Relaxed point defects in Ti2ON2 (Cmc21)

Each is one defect in a periodic cell, named by the atoms that it adds and removes. Nearby atoms may have rearranged, and its site needn't be the most stable one. Unless it was free, the lattice is the bulk crystal's, which may come from another functional.

One O vacancy (N24O11Ti24, charge +2), relaxed in r2SCAN+rVV10:
59
Lattice="-10.0366 0 0 -5.0183 8.9743 0 0 0 -10.7949" pbc="T T T"
O -5.018 4.364 -10.629
O -10.036 7.249 -10.596
N -12.846 8.274 -9.957
N -7.227 8.278 -9.951
N -7.126 2.28 -9.93
N -2.904 2.279 -9.929
N -12.221 5.26 -9.932
N -7.851 5.262 -9.935
Ti -11.795 5.041 -8.081
Ti -8.279 5.042 -8.083
Ti -13.279 8.019 -8.085
Ti -6.792 8.02 -8.081
Ti -6.76 2.045 -8.042
Ti -3.274 2.043 -8.041
O -5.018 7.701 -7.895
O -10.037 4.676 -7.834
O -5.017 1.683 -7.723
N -7.867 0.697 -7.259
N -2.17 0.697 -7.253
N -7.217 3.691 -7.252
N -2.821 3.688 -7.251
N -12.237 6.68 -7.231
N -7.835 6.678 -7.23
Ti -8.285 0.959 -5.405
Ti -1.749 0.959 -5.401
Ti -6.781 3.967 -5.412
Ti -3.254 3.965 -5.411
Ti -11.797 6.948 -5.393
Ti -8.275 6.948 -5.392
O -10.036 7.298 -5.151
O -10.034 1.311 -5.119
O -5.017 4.294 -5.148
N -7.233 2.324 -4.568
N -2.797 2.325 -4.561
N -12.232 5.307 -4.545
N -7.841 5.307 -4.544
N -12.875 8.295 -4.536
N -7.197 8.295 -4.532
Ti -6.773 2.064 -2.751
Ti -3.263 2.063 -2.747
Ti -11.796 5.013 -2.719
Ti -8.279 5.014 -2.718
Ti -13.28 8 -2.707
Ti -6.792 8.001 -2.704
O -5.019 1.779 -2.475
O -10.038 4.7 -2.422
O -5.018 7.846 -2.331
N -2.321 0.649 -1.819
N -7.719 0.651 -1.825
N -7.271 3.639 -1.824
N -2.767 3.639 -1.821
N -12.28 6.627 -1.836
N -7.793 6.627 -1.834
Ti -7.988 0.903 -0.027
Ti -2.036 0.905 -0.023
Ti -6.768 3.961 -0.021
Ti -3.268 3.959 -0.019
Ti -11.796 6.874 -0.019
Ti -8.275 6.879 -0.017

One O vacancy (N24O11Ti24, charge +1, atomic moments summing to 0.5 μB), relaxed in r2SCAN+rVV10:
59
Lattice="-10.0366 0 0 -5.0183 8.9743 0 0 0 -10.7949" pbc="T T T"
O -5.017 4.138 -10.533
O -10.035 7.273 -10.545
N -12.916 8.295 -9.958
N -7.159 8.298 -9.955
N -7.373 2.307 -9.934
N -2.661 2.308 -9.933
N -12.263 5.312 -9.939
N -7.809 5.31 -9.939
Ti -6.803 2.041 -8.109
Ti -3.234 2.041 -8.109
Ti -11.805 5.035 -8.1
Ti -8.268 5.036 -8.1
Ti -13.29 8.021 -8.084
Ti -6.783 8.023 -8.082
O -5.019 1.722 -7.96
O -10.038 4.695 -7.868
O -5.019 7.714 -7.791
N -7.813 0.672 -7.231
N -2.224 0.674 -7.228
N -7.229 3.669 -7.241
N -2.809 3.669 -7.241
N -12.24 6.669 -7.238
N -7.833 6.668 -7.238
Ti -8.266 0.953 -5.394
Ti -1.766 0.955 -5.392
Ti -6.786 3.946 -5.402
Ti -3.249 3.946 -5.401
Ti -11.802 6.94 -5.398
Ti -8.268 6.94 -5.397
O -10.034 1.285 -5.157
O -5.017 4.27 -5.167
O -10.035 7.267 -5.159
N -7.222 2.313 -4.53
N -2.81 2.314 -4.527
N -12.243 5.307 -4.536
N -7.828 5.306 -4.536
N -12.848 8.298 -4.524
N -7.222 8.299 -4.523
Ti -6.784 2.051 -2.7
Ti -3.25 2.051 -2.698
Ti -11.799 5.04 -2.705
Ti -8.274 5.04 -2.704
Ti -13.292 8.017 -2.698
Ti -6.78 8.018 -2.697
O -5.018 1.707 -2.443
O -10.037 4.688 -2.442
O -5.018 7.663 -2.432
N -7.873 0.705 -1.821
N -2.163 0.706 -1.818
N -7.216 3.688 -1.843
N -2.82 3.687 -1.842
N -12.222 6.685 -1.841
N -7.849 6.684 -1.84
Ti -8.304 0.924 -0.018
Ti -1.729 0.925 -0.015
Ti -6.804 3.926 -0.005
Ti -3.232 3.928 -0.004
Ti -11.806 6.938 -0.005
Ti -8.264 6.938 -0.004

One N vacancy (N23O12Ti24, charge +1), relaxed in r2SCAN+rVV10:
59
Lattice="-10.0366 0 0 -5.0183 8.9743 0 0 0 -10.7949" pbc="T T T"
Ti -1.788 0.945 -10.782
Ti -3.25 3.957 -10.792
O -5.019 4.282 -10.572
O -10.04 7.254 -10.59
O -10.049 1.272 -10.549
N -7.239 2.325 -9.943
N -2.822 2.316 -9.915
N -7.837 5.282 -9.924
N -12.278 5.358 -9.929
N -7.227 8.276 -9.917
N -12.769 8.409 -9.836
Ti -6.811 1.962 -8.155
Ti -3.284 2.048 -8.09
Ti -8.279 4.97 -8.099
Ti -11.825 5.057 -8.105
Ti -13.269 8.037 -8.062
Ti -6.804 8.02 -8.083
O -10.057 4.739 -7.865
O -5.072 1.688 -7.835
O -4.995 7.871 -7.777
N -2.302 0.655 -7.219
N -7.391 3.476 -7.198
N -2.813 3.681 -7.235
N -7.749 6.58 -7.223
N -12.216 6.714 -7.235
Ti -1.766 0.941 -5.411
Ti -8.244 0.992 -5.449
Ti -6.803 3.906 -5.411
Ti -3.247 3.933 -5.394
Ti -11.769 6.93 -5.395
Ti -8.225 6.91 -5.399
O -10 1.316 -5.307
O -5.031 4.234 -5.219
O -9.997 7.244 -5.169
N -12.846 8.329 -4.637
N -7.207 2.277 -4.533
N -2.788 2.299 -4.533
N -12.271 5.32 -4.527
N -7.817 5.273 -4.536
N -7.179 8.279 -4.538
Ti -13.276 8.031 -2.76
Ti -6.768 2.026 -2.693
Ti -3.232 2.045 -2.692
Ti -8.271 5.027 -2.701
Ti -11.814 5.051 -2.691
Ti -6.77 8.022 -2.692
O -4.994 7.721 -2.454
O -5.003 1.725 -2.434
O -10.044 4.734 -2.448
N -7.811 0.653 -1.845
N -2.211 0.675 -1.823
N -7.251 3.649 -1.841
N -2.798 3.68 -1.826
N -7.787 6.643 -1.824
N -12.263 6.694 -1.837
Ti -8.287 0.975 -0.028
Ti -6.787 3.953 -0.023
Ti -8.261 6.916 -0.001
Ti -11.812 6.989 -0.002

One N vacancy (N23O12Ti24, charge -1, atomic moments summing to 1.6 μB), loosely relaxed in r2SCAN+rVV10:
59
Lattice="-10.0366 0 0 -5.0183 8.9743 0 0 0 -10.7949" pbc="T T T"
Ti -1.785 0.944 -10.785
Ti -6.805 3.921 -10.786
Ti -11.803 6.931 -10.792
Ti -8.274 0.95 -10.733
O -5.028 4.286 -10.573
O -10.021 7.255 -10.584
O -10.065 1.282 -10.506
N -7.238 2.318 -9.912
N -2.871 2.283 -9.938
N -12.244 5.284 -9.945
N -7.857 5.285 -9.939
N -12.785 8.295 -9.885
N -7.208 8.267 -9.937
Ti -3.319 2.043 -8.096
Ti -11.828 5.049 -8.097
Ti -8.277 5.013 -8.096
Ti -6.788 8.04 -8.095
Ti -13.251 8.084 -8.058
Ti -6.853 1.961 -8.049
O -10.058 4.73 -7.853
O -5.076 1.647 -7.812
O -5 7.877 -7.792
N -12.225 6.694 -7.255
N -2.298 0.673 -7.242
N -7.313 3.616 -7.228
N -2.846 3.678 -7.248
N -7.774 6.641 -7.236
Ti -8.212 0.945 -5.486
Ti -1.751 0.951 -5.437
O -10.005 1.301 -5.394
Ti -6.811 3.887 -5.402
Ti -3.25 3.937 -5.402
Ti -8.229 6.919 -5.403
Ti -11.786 6.959 -5.412
O -5.028 4.234 -5.188
O -9.995 7.264 -5.18
N -7.169 8.286 -4.552
N -7.216 2.279 -4.512
N -2.772 2.306 -4.537
N -12.26 5.312 -4.549
N -7.833 5.278 -4.541
N -12.813 8.321 -4.537
Ti -6.791 2.033 -2.681
Ti -3.236 2.046 -2.703
Ti -8.266 5.033 -2.704
Ti -11.816 5.051 -2.713
Ti -6.764 8.033 -2.705
Ti -13.257 8.056 -2.704
O -5.004 1.721 -2.453
O -10.044 4.717 -2.464
O -4.999 7.725 -2.445
N -7.809 6.672 -1.853
N -7.805 0.68 -1.785
N -2.199 0.689 -1.835
N -7.235 3.68 -1.841
N -2.81 3.682 -1.842
N -12.244 6.675 -1.837
Ti -3.264 3.934 -0.007
Ti -8.255 6.915 -0.013

One N vacancy (N23O12Ti24, charge +2, atomic moments summing to 0.6 μB), loosely relaxed in r2SCAN+rVV10:
59
Lattice="-10.0366 0 0 -5.0183 8.9743 0 0 0 -10.7949" pbc="T T T"
Ti -8.273 1.081 -10.734
O -10.085 7.218 -10.697
O -10.07 1.205 -10.635
O -5.003 4.238 -10.634
N -2.625 2.629 -9.852
N -7.721 5.436 -9.865
N -7.407 8.454 -9.906
N -7.362 2.517 -9.818
N -12.655 5.848 -9.76
N -12.639 8.686 -9.58
Ti -13.399 7.282 -8.54
Ti -6.815 1.832 -8.161
Ti -3.21 2.05 -8.11
O -10.02 4.696 -8.08
Ti -8.216 4.858 -8.101
Ti -11.803 4.973 -8.144
O -5.091 7.574 -8.095
Ti -6.885 7.943 -8.132
O -5.035 1.745 -7.996
N -2.274 0.601 -7.232
N -2.725 3.619 -7.187
N -7.762 6.47 -7.2
N -12.271 6.562 -7.206
N -7.456 3.275 -7.094
Ti -1.761 0.927 -5.423
Ti -8.207 1.045 -5.42
O -9.984 1.248 -5.352
Ti -6.809 3.854 -5.369
Ti -3.229 3.934 -5.38
Ti -11.792 6.932 -5.401
Ti -8.223 6.869 -5.39
O -5.025 4.14 -5.249
O -10.01 7.157 -5.201
N -12.752 8.399 -4.585
N -2.722 2.327 -4.511
N -7.761 5.268 -4.503
N -12.327 5.366 -4.494
N -7.216 8.285 -4.534
N -7.29 2.309 -4.377
Ti -13.25 7.997 -2.756
Ti -3.205 2.085 -2.691
Ti -11.787 5.042 -2.706
Ti -8.225 4.99 -2.685
Ti -6.782 8.042 -2.696
Ti -6.769 1.946 -2.59
O -4.992 1.82 -2.457
O -10.007 4.798 -2.489
O -4.985 7.838 -2.5
N -2.261 0.683 -1.809
N -2.729 3.688 -1.781
N -12.346 6.61 -1.798
N -7.697 6.602 -1.794
N -7.355 3.539 -1.743
N -7.569 0.415 -1.597
Ti -11.829 7.343 -0.129
Ti -1.829 1.079 0
Ti -6.807 4.031 -0.003
Ti -3.228 4.18 -0.008
Ti -8.252 6.987 -0.02

One Ti vacancy (N24O12Ti23, charge -4), loosely relaxed in r2SCAN+rVV10:
59
Lattice="-10.0366 0 0 -5.0183 8.9743 0 0 0 -10.7949" pbc="T T T"
Ti -1.743 1.016 -10.766
Ti -6.764 3.973 -10.784
Ti -11.812 6.945 -10.766
Ti -8.278 6.966 -10.787
O -4.991 4.502 -10.609
O -10.023 7.344 -10.54
O -10.245 1.459 -10.306
N -12.132 5.2 -9.968
N -3.019 2.3 -9.946
N -7.866 5.329 -9.935
N -12.821 8.128 -9.864
N -7.219 8.277 -9.926
N -7.017 2.475 -9.832
Ti -3.27 2.041 -8.101
Ti -6.776 2.071 -8.091
Ti -11.78 5.023 -8.121
Ti -8.242 5.009 -8.107
Ti -13.288 8.039 -8.133
Ti -6.77 8.024 -8.118
O -5.041 7.601 -7.859
O -10.011 4.674 -7.804
O -4.997 1.685 -7.734
N -7.858 6.676 -7.251
N -7.867 0.714 -7.211
N -2.166 0.705 -7.247
N -7.191 3.722 -7.173
N -2.811 3.684 -7.245
N -12.215 6.639 -7.249
Ti -8.241 0.909 -5.377
Ti -1.749 0.931 -5.41
Ti -6.761 3.928 -5.358
Ti -3.231 3.918 -5.407
Ti -11.808 6.882 -5.422
Ti -8.272 6.911 -5.412
O -4.982 4.346 -5.157
O -10.032 7.308 -5.169
O -10.028 1.318 -5.149
N -7.115 2.255 -4.581
N -2.866 2.254 -4.577
N -12.169 5.222 -4.55
N -12.95 8.152 -4.643
N -7.184 8.246 -4.585
N -7.869 5.272 -4.536
Ti -6.8 2.008 -2.678
Ti -3.255 2.019 -2.704
Ti -11.81 5.044 -2.672
Ti -8.268 5.042 -2.671
Ti -13.316 8.035 -2.725
Ti -6.782 8.039 -2.709
O -5.062 7.592 -2.473
O -4.994 1.619 -2.408
O -10.045 4.69 -2.41
N -7.919 0.708 -2.137
N -2.122 0.727 -1.915
N -7.213 3.72 -1.875
N -2.838 3.673 -1.858
N -12.233 6.677 -1.86
N -7.871 6.712 -1.85
Ti -3.281 3.957 -0.004

One Ti vacancy (N24O12Ti23, charge -3, atomic moments summing to 0.7 μB), loosely relaxed in r2SCAN+rVV10:
59
Lattice="-10.0366 0 0 -5.0183 8.9743 0 0 0 -10.7949" pbc="T T T"
Ti -1.729 1.014 -10.756
Ti -6.79 3.899 -10.788
Ti -8.242 6.927 -10.785
O -5.026 4.44 -10.623
O -10.003 7.317 -10.563
O -10.223 1.434 -10.297
N -12.216 5.303 -9.96
N -6.975 2.337 -9.868
N -2.99 2.326 -9.938
N -7.872 5.271 -9.935
N -12.842 8.17 -9.909
N -7.211 8.259 -9.926
Ti -6.777 2.054 -8.092
Ti -3.273 2.06 -8.096
Ti -8.267 5.033 -8.1
Ti -11.81 5.056 -8.116
Ti -6.77 8.041 -8.112
Ti -13.295 8.088 -8.106
O -10.047 4.722 -7.818
O -5.026 7.649 -7.841
O -5.004 1.708 -7.716
N -12.243 6.682 -7.258
N -7.852 0.702 -7.191
N -2.176 0.72 -7.248
N -7.228 3.71 -7.209
N -2.825 3.71 -7.248
N -7.843 6.684 -7.248
Ti -1.756 0.937 -5.407
Ti -6.78 3.926 -5.384
Ti -3.249 3.924 -5.408
Ti -11.813 6.901 -5.423
Ti -8.269 6.918 -5.407
Ti -8.25 0.921 -5.347
O -5.006 4.333 -5.17
O -10.037 7.298 -5.178
O -10.031 1.317 -5.14
N -7.144 2.271 -4.561
N -2.855 2.268 -4.572
N -12.188 5.238 -4.565
N -12.936 8.176 -4.621
N -7.192 8.256 -4.575
N -7.859 5.275 -4.542
Ti -6.788 1.99 -2.669
Ti -3.24 2.016 -2.7
Ti -11.795 5.023 -2.7
Ti -8.258 5.032 -2.678
Ti -13.304 8.027 -2.718
Ti -6.771 8.038 -2.704
O -5.049 7.602 -2.46
O -4.983 1.632 -2.409
O -10.032 4.679 -2.429
N -7.866 0.669 -2.076
N -2.118 0.721 -1.902
N -7.229 3.691 -1.853
N -12.197 6.663 -1.879
N -2.821 3.674 -1.849
N -7.847 6.69 -1.845
Ti -3.297 3.966 -0.011
Ti -11.765 6.95 -0.037

One interstitial O atom (N24O13Ti24, charge -2), loosely relaxed in r2SCAN+rVV10:
61
Lattice="-10.0366 0 0 -5.0183 8.9743 0 0 0 -10.7949" pbc="T T T"
Ti -3.333 3.976 -10.77
Ti -11.829 6.921 -10.777
Ti -8.315 6.905 -10.775
O -5.095 4.455 -10.608
Ti -1.718 1.019 -10.542
O -10.086 7.329 -10.514
N -7.138 2.285 -10.002
N -3.079 2.31 -10.013
N -7.949 5.219 -9.974
N -7.187 8.172 -9.989
N -12.933 8.272 -9.979
N -12.221 5.277 -9.898
O -1.327 1.147 -8.63
Ti -3.087 1.932 -8.051
Ti -6.697 2.064 -8.15
Ti -11.777 5.01 -8.064
Ti -8.228 5.08 -8.094
Ti -13.283 8.035 -8.115
Ti -6.723 8.256 -8.12
O -4.944 1.779 -7.886
O -10.009 4.785 -7.767
O -4.992 7.736 -7.769
N -7.737 0.688 -7.289
N -7.174 3.696 -7.285
N -7.715 6.693 -7.309
N -2.687 3.582 -7.175
N -12.262 6.657 -7.241
N -2.746 0.376 -6.789
Ti -8.27 0.966 -5.478
Ti -8.195 7.11 -5.51
O -10.05 1.241 -5.379
Ti -3.207 3.916 -5.364
Ti -6.784 3.999 -5.448
Ti -11.779 6.952 -5.425
Ti -1.842 0.901 -5.267
O -9.999 7.309 -5.251
O -4.992 4.26 -5.188
N -7.268 2.358 -4.594
N -7.817 5.389 -4.629
N -12.838 8.312 -4.577
N -12.226 5.329 -4.541
N -2.757 2.36 -4.397
N -7.154 8.264 -4.338
Ti -6.771 2.082 -2.769
Ti -8.25 5.089 -2.783
Ti -11.791 5.048 -2.7
Ti -13.236 8.04 -2.724
Ti -3.207 2.062 -2.569
O -5.011 1.765 -2.478
O -10.014 4.716 -2.504
Ti -6.749 8.073 -2.522
O -4.946 7.734 -2.374
N -7.743 0.694 -1.894
N -7.232 3.708 -1.913
N -2.818 3.758 -1.799
N -12.19 6.694 -1.844
N -7.838 6.651 -1.803
N -2.204 0.717 -1.702
Ti -8.241 0.969 -0.071
O -9.966 1.444 -0.069
Ti -6.824 3.961 -0.057

One interstitial O atom (N24O13Ti24, charge -1, atomic moments summing to 0.8 μB), loosely relaxed in r2SCAN+rVV10:
61
Lattice="-10.0366 0 0 -5.0183 8.9743 0 0 0 -10.7949" pbc="T T T"
O -9.986 1.433 -10.745
Ti -1.734 1.001 -10.585
O -5.076 4.463 -10.601
O -10.07 7.339 -10.548
N -3.056 2.326 -10.056
N -7.131 2.289 -9.982
N -7.935 5.235 -9.96
N -7.169 8.165 -10.022
N -12.91 8.289 -9.968
N -12.212 5.297 -9.924
O -1.396 1.136 -8.503
Ti -6.742 8.16 -8.162
Ti -3.148 2.024 -8.136
Ti -6.717 2.061 -8.13
Ti -11.77 5.043 -8.087
Ti -8.236 5.076 -8.087
Ti -13.291 8.04 -8.115
O -4.964 1.764 -7.86
O -10.006 4.772 -7.774
O -5.007 7.701 -7.806
N -7.771 0.694 -7.274
N -7.182 3.697 -7.267
N -7.748 6.705 -7.265
N -2.728 3.642 -7.222
N -12.242 6.683 -7.25
N -2.657 0.465 -6.917
Ti -8.247 0.962 -5.453
Ti -3.203 3.93 -5.389
Ti -6.76 3.963 -5.433
Ti -11.772 6.956 -5.425
Ti -8.2 7.002 -5.434
Ti -1.793 0.937 -5.276
O -10.032 1.267 -5.314
O -4.979 4.261 -5.183
O -9.988 7.284 -5.213
N -7.225 2.331 -4.569
N -12.219 5.328 -4.557
N -7.81 5.331 -4.592
N -12.83 8.308 -4.565
N -2.746 2.355 -4.429
N -7.197 8.304 -4.385
Ti -8.255 5.048 -2.75
Ti -6.758 2.062 -2.734
Ti -11.791 5.055 -2.714
Ti -13.255 8.042 -2.718
Ti -3.206 2.065 -2.594
Ti -6.767 8.071 -2.555
O -4.996 1.74 -2.455
O -10.02 4.697 -2.483
O -4.978 7.726 -2.406
N -7.774 0.693 -1.872
N -7.222 3.688 -1.876
N -12.205 6.693 -1.853
N -2.841 3.766 -1.839
N -7.844 6.649 -1.833
N -2.18 0.727 -1.707
Ti -8.244 0.978 -0.043
Ti -6.806 3.962 -0.029
Ti -3.32 4.011 -0.012
Ti -11.818 6.943 0.001
Ti -8.312 6.896 -0.006

One interstitial N atom (N25O12Ti24, charge +1), loosely relaxed in r2SCAN+rVV10:
61
Lattice="-10.0366 0 0 -5.0183 8.9743 0 0 0 -10.7949" pbc="T T T"
Ti -1.742 1.093 -10.761
Ti -3.155 3.979 -10.792
O -10 1.408 -10.711
O -4.953 4.32 -10.674
N -7.091 2.138 -10.021
N -7.826 4.952 -9.984
N -13.044 8.191 -9.993
N -12.1 5.308 -9.936
N -8.317 6.063 -9.875
N -7.268 8.493 -9.853
N -2.776 2.413 -9.839
Ti -6.811 2.052 -8.109
Ti -11.843 5.019 -8.069
Ti -13.357 8.014 -8.12
Ti -3.293 2.059 -8.045
Ti -8.37 5.108 -8.026
Ti -6.838 8.096 -8.031
O -5.061 1.698 -7.809
O -5.079 7.727 -7.793
O -10.089 4.684 -7.704
N -7.889 0.693 -7.301
N -7.235 3.708 -7.275
N -12.297 6.663 -7.261
N -2.239 0.732 -7.159
N -2.881 3.69 -7.191
N -7.823 6.705 -7.155
Ti -8.309 0.9 -5.451
Ti -6.828 3.922 -5.427
Ti -3.313 3.903 -5.358
Ti -11.84 6.879 -5.423
Ti -1.783 0.964 -5.343
Ti -8.307 6.938 -5.347
O -10.051 1.264 -5.094
O -5.074 4.241 -5.109
O -10.083 7.231 -5.148
N -7.247 2.246 -4.618
N -12.868 8.244 -4.578
N -12.305 5.266 -4.527
N -7.836 5.293 -4.508
N -7.3 8.326 -4.475
N -2.822 2.297 -4.448
Ti -6.833 1.914 -2.799
Ti -13.299 7.89 -2.756
Ti -3.281 1.88 -2.651
Ti -11.838 4.879 -2.722
Ti -8.279 4.979 -2.697
Ti -6.797 7.911 -2.708
O -10.055 4.715 -2.491
O -5.06 1.743 -2.431
O -5.031 7.706 -2.445
N -7.767 0.515 -1.877
N -7.282 3.526 -1.902
N -12.421 6.447 -1.821
N -7.816 6.583 -1.796
N -2.635 3.409 -1.745
N -2.549 0.347 -1.605
Ti -8.455 7.727 -0.391
Ti -6.614 3.689 -0.164
Ti -8.261 0.876 -0.074
Ti -11.897 6.944 -0.066
O -10.225 7.725 -0.122

One interstitial N atom (N25O12Ti24, charge +3), loosely relaxed in r2SCAN+rVV10:
61
Lattice="-10.0366 0 0 -5.0183 8.9743 0 0 0 -10.7949" pbc="T T T"
Ti -1.723 1.063 -10.775
O -9.976 1.192 -10.561
Ti -3.335 3.987 -10.635
O -10.017 7.197 -10.554
N -7.304 2.453 -10.046
O -5.152 3.935 -10.039
N -7.747 5.435 -9.967
N -12.776 8.28 -9.958
N -2.473 2.582 -9.77
N -7.356 8.508 -9.837
N -12.624 5.575 -9.734
Ti -6.037 2.804 -8.627
Ti -13.428 7.078 -8.621
Ti -8.225 5.08 -8.158
Ti -11.729 4.826 -8.073
O -5.089 7.32 -8.124
Ti -6.796 8.001 -8.09
O -4.814 1.663 -7.965
Ti -3.008 1.953 -8.032
O -9.956 4.522 -7.982
N -7.404 1.323 -7.749
N -8.164 0.565 -7.405
N -6.943 3.856 -7.349
N -7.949 6.719 -7.273
N -12.243 6.487 -7.249
N -1.97 0.64 -7.112
N -2.721 3.556 -7.095
Ti -6.776 3.965 -5.417
Ti -11.853 6.851 -5.402
Ti -8.334 6.948 -5.416
Ti -3.285 3.909 -5.307
Ti -8.39 0.947 -5.215
Ti -1.79 0.954 -5.245
O -10.108 7.239 -5.166
O -5.054 4.289 -5.049
O -10.071 1.316 -4.809
N -7.224 2.259 -4.609
N -7.905 5.278 -4.611
N -12.926 8.26 -4.591
N -12.269 5.264 -4.479
N -7.285 8.279 -4.494
N -2.866 2.313 -4.399
Ti -8.345 5.082 -2.759
Ti -6.803 2.049 -2.732
Ti -13.331 7.996 -2.72
Ti -6.806 8.047 -2.671
Ti -3.325 2.058 -2.577
Ti -11.852 4.979 -2.649
O -10.088 4.687 -2.394
O -5.04 7.676 -2.418
O -5.087 1.701 -2.323
N -7.234 3.739 -1.963
N -7.864 0.686 -1.896
N -12.252 6.661 -1.877
N -2.257 0.693 -1.765
N -7.837 6.674 -1.84
N -2.929 3.705 -1.658
Ti -6.866 4.061 -0.148
Ti -11.761 6.973 -0.093
Ti -8.228 0.942 -0.047
Ti -8.241 7.069 -0.017

One interstitial N atom (N25O12Ti24, charge -1), loosely relaxed in r2SCAN+rVV10:
61
Lattice="-10.0366 0 0 -5.0183 8.9743 0 0 0 -10.7949" pbc="T T T"
Ti -8.279 0.946 -10.78
Ti -11.826 6.92 -10.794
Ti -8.285 6.923 -10.791
O -10.054 1.29 -10.583
O -5.028 4.293 -10.581
O -10.054 7.261 -10.562
N -7.207 2.293 -9.955
N -2.819 2.302 -9.96
N -12.246 5.279 -9.949
N -7.845 5.288 -9.929
N -12.854 8.28 -9.923
N -7.24 8.281 -9.944
Ti -6.837 1.996 -8.083
Ti -3.242 2.011 -8.111
Ti -11.822 4.997 -8.1
Ti -8.273 5.015 -8.086
Ti -13.317 8.031 -8.091
Ti -6.783 7.989 -8.1
O -4.991 1.773 -7.895
O -5.051 7.55 -7.877
O -10.037 4.703 -7.833
N -8.449 0.924 -7.438
N -2.187 0.649 -7.241
N -2.787 3.627 -7.227
N -7.225 3.658 -7.22
N -12.351 6.553 -7.217
N -7.855 6.652 -7.231
N -7.171 0.354 -6.996
Ti -8.269 0.943 -5.421
Ti -1.779 0.954 -5.4
Ti -6.802 3.942 -5.393
Ti -3.251 3.962 -5.413
Ti -8.307 6.939 -5.406
Ti -11.861 6.977 -5.435
O -5.029 4.288 -5.172
O -10.076 7.293 -5.191
O -10.084 1.273 -5.1
N -7.259 2.316 -4.52
N -2.84 2.326 -4.542
N -12.241 5.323 -4.544
N -7.863 5.301 -4.54
N -12.987 8.254 -4.521
N -7.26 8.286 -4.533
Ti -6.822 2.054 -2.691
Ti -3.276 2.058 -2.715
Ti -8.297 5.041 -2.704
Ti -11.83 5.054 -2.711
Ti -13.343 8.031 -2.684
Ti -6.826 8.034 -2.701
O -5.049 1.724 -2.46
O -10.063 4.708 -2.441
O -5.069 7.686 -2.391
N -2.237 0.7 -1.851
N -2.839 3.691 -1.858
N -7.856 0.691 -1.827
N -7.247 3.696 -1.839
N -12.272 6.679 -1.835
N -7.874 6.678 -1.841
Ti -1.786 0.941 -0.014
Ti -6.796 3.933 0
Ti -3.262 3.936 -0.017

One interstitial N atom (N25O12Ti24, charge -3), loosely relaxed in r2SCAN+rVV10:
61
Lattice="-10.0366 0 0 -5.0183 8.9743 0 0 0 -10.7949" pbc="T T T"
Ti -3.34 3.944 -10.768
Ti -11.826 6.896 -10.769
Ti -8.313 6.874 -10.776
O -5.097 4.463 -10.614
Ti -1.69 1.014 -10.46
O -10.088 7.307 -10.49
N -7.116 2.252 -10.015
N -3.129 2.284 -10.009
N -7.96 5.171 -9.994
N -7.167 8.125 -10.023
N -12.947 8.241 -9.986
N -12.217 5.244 -9.9
N -1.327 1.122 -8.594
Ti -6.684 2.023 -8.153
Ti -11.777 4.97 -8.062
Ti -8.229 5.035 -8.106
Ti -13.292 7.999 -8.116
Ti -6.695 8.259 -8.144
Ti -3.055 1.884 -8.041
O -4.955 1.699 -7.884
O -10.012 4.735 -7.768
O -4.977 7.653 -7.752
N -7.749 0.656 -7.292
N -7.161 3.661 -7.293
N -7.728 6.634 -7.334
N -2.688 3.56 -7.162
N -12.25 6.628 -7.249
N -2.8 0.26 -6.73
Ti -8.191 7.154 -5.575
Ti -8.268 0.945 -5.482
Ti -6.787 3.996 -5.456
O -10.044 1.217 -5.38
Ti -3.206 3.885 -5.358
Ti -11.778 6.927 -5.433
Ti -1.842 0.851 -5.263
O -10 7.296 -5.273
O -4.991 4.245 -5.186
N -7.269 2.345 -4.602
N -7.809 5.39 -4.642
N -12.835 8.288 -4.58
N -12.222 5.307 -4.54
N -2.763 2.324 -4.405
N -7.107 8.219 -4.332
Ti -6.761 2.07 -2.779
Ti -8.24 5.084 -2.805
Ti -11.783 5.031 -2.698
Ti -13.226 8.023 -2.721
Ti -3.196 2.038 -2.568
O -5.008 1.731 -2.481
O -10.006 4.687 -2.525
Ti -6.739 8.064 -2.506
O -4.927 7.708 -2.351
N -7.736 0.683 -1.907
N -7.212 3.702 -1.93
N -2.813 3.747 -1.802
N -7.858 6.643 -1.814
N -12.167 6.683 -1.844
N -2.184 0.713 -1.732
Ti -8.237 0.947 -0.079
O -9.94 1.458 -0.097
Ti -6.817 3.933 -0.066

One interstitial N atom (N25O12Ti24, charge +2, atomic moments summing to 0.7 μB), loosely relaxed in r2SCAN+rVV10:
61
Lattice="-10.0366 0 0 -5.0183 8.9743 0 0 0 -10.7949" pbc="T T T"
Ti -1.767 1.081 -10.774
O -10.024 1.171 -10.568
Ti -3.39 3.996 -10.609
O -10.048 7.187 -10.562
N -7.394 2.462 -9.99
O -5.2 3.844 -9.996
N -7.76 5.443 -9.979
N -12.794 8.297 -9.991
N -7.391 8.506 -9.859
N -2.515 2.589 -9.759
N -12.654 5.577 -9.716
Ti -6.161 2.69 -8.534
Ti -13.4 7.211 -8.526
Ti -8.242 5.09 -8.167
Ti -11.762 4.832 -8.079
O -5.103 7.285 -8.145
Ti -6.813 7.991 -8.12
Ti -3.057 1.947 -8.023
O -9.981 4.55 -8
O -4.84 1.612 -7.906
N -7.429 1.15 -7.472
N -8.045 0.146 -7.439
N -6.964 3.889 -7.349
N -7.957 6.727 -7.278
N -12.241 6.445 -7.194
N -2.003 0.622 -7.149
N -2.707 3.532 -7.079
Ti -8.255 0.937 -5.406
Ti -6.753 3.987 -5.422
Ti -11.812 6.86 -5.373
Ti -8.289 6.978 -5.412
Ti -1.728 0.99 -5.306
Ti -3.243 3.927 -5.301
O -9.972 1.316 -5.094
O -5.016 4.285 -5.061
O -10.059 7.251 -5.15
N -7.197 2.302 -4.627
N -7.867 5.314 -4.593
N -12.838 8.296 -4.579
N -7.229 8.325 -4.516
N -2.769 2.347 -4.387
N -12.255 5.289 -4.443
Ti -6.819 2.069 -2.76
Ti -8.331 5.102 -2.75
Ti -13.312 8.045 -2.732
Ti -6.803 8.086 -2.684
Ti -3.321 2.088 -2.593
Ti -11.86 4.998 -2.617
O -5.034 7.735 -2.45
O -5.085 1.706 -2.408
O -10.085 4.715 -2.375
N -7.867 0.723 -1.885
N -7.223 3.754 -1.949
N -12.272 6.683 -1.869
N -7.848 6.713 -1.861
N -2.269 0.723 -1.772
N -2.96 3.724 -1.637
Ti -6.888 4.028 -0.114
Ti -11.809 6.954 -0.07
Ti -8.261 0.959 -0.041
Ti -8.276 7.068 -0.035
